Relaxed structures: Fm-3m Yb(111) on P63/mmc Ti(0001)

4 cells of Yb(111) on 7 of Ti(0001), with [1-10] along [5-4-10]; the film is strained by +2.5% and +2.5% in the plane and −0.9% along its normal. The learned potential PET-MAD placed the film on the substrate, for up to three pairs of terminations. DFT then relaxed up to 6 Å on each side of the interface, with the rest of the substrate held and the rest of the film rigid, and the same atoms of each slab alone.

The interface (Ti35Yb16), relaxed in r2SCAN+rVV10:
51
Lattice="-1.465 7.6124 0 -5.86 -5.0749 0 0 0 35.84" pbc="T T F"
Ti -5.869 -1.69 7.133
Ti -2.939 -1.69 7.133
Ti -4.404 0.847 7.133
Ti -1.474 0.847 7.133
Ti -5.869 3.385 7.133
Ti -2.939 3.385 7.133
Ti -1.474 5.922 7.133
Ti -5.86 -3.384 9.305
Ti -4.395 -0.847 9.305
Ti -1.465 -0.847 9.305
Ti -5.86 1.691 9.305
Ti -2.93 1.691 9.305
Ti -4.395 4.228 9.305
Ti -1.465 4.228 9.305
Ti -5.86 -1.692 11.664
Ti -2.93 -1.692 11.664
Ti -4.395 0.846 11.664
Ti -1.465 0.846 11.664
Ti -5.86 3.383 11.664
Ti -2.93 3.383 11.664
Ti -1.465 5.921 11.664
Ti -5.856 -3.361 14.007
Ti -4.397 -0.854 13.995
Ti -5.873 1.678 14.024
Ti -2.917 1.697 13.979
Ti -4.422 4.235 13.994
Ti -1.46 4.242 14.025
Ti -1.455 -0.842 14.078
Ti -2.982 -1.72 16.244
Ti -4.316 0.825 16.158
Ti -1.446 0.964 16.233
Ti -5.892 3.345 16.214
Ti -2.993 3.401 16.151
Ti -5.837 -1.668 16.287
Ti -1.434 5.878 16.306
Yb -4.377 -2.971 18.947
Yb -1.506 -0.476 18.929
Yb -5.177 0.862 18.939
Yb -2.162 3.317 18.935
Yb -3.681 -0.856 21.968
Yb -0.733 1.66 21.97
Yb -4.396 2.944 21.981
Yb -1.482 5.473 21.975
Yb -5.872 -1.29 24.922
Yb -2.942 1.248 24.922
Yb -6.605 2.516 24.922
Yb -3.675 5.054 24.922
Yb -4.409 -2.977 28.058
Yb -1.479 -0.439 28.058
Yb -5.141 0.829 28.058
Yb -2.211 3.367 28.058

The strained slab of Fm-3m Yb(111) alone (Yb16), relaxed in r2SCAN+rVV10:
16
Lattice="-1.465 7.6124 0 -5.86 -5.0749 0 0 0 23.04" pbc="T T F"
Yb -4.405 -2.973 7.302
Yb -1.475 -0.436 7.302
Yb -5.138 0.833 7.302
Yb -2.208 3.371 7.302
Yb -3.671 -0.853 10.186
Yb -0.741 1.684 10.186
Yb -4.403 2.953 10.186
Yb -1.473 5.49 10.186
Yb -5.867 -1.276 13.122
Yb -2.937 1.262 13.122
Yb -6.6 2.53 13.122
Yb -3.67 5.068 13.122
Yb -4.404 -2.963 16.257
Yb -1.474 -0.425 16.257
Yb -5.136 0.843 16.257
Yb -2.206 3.381 16.257
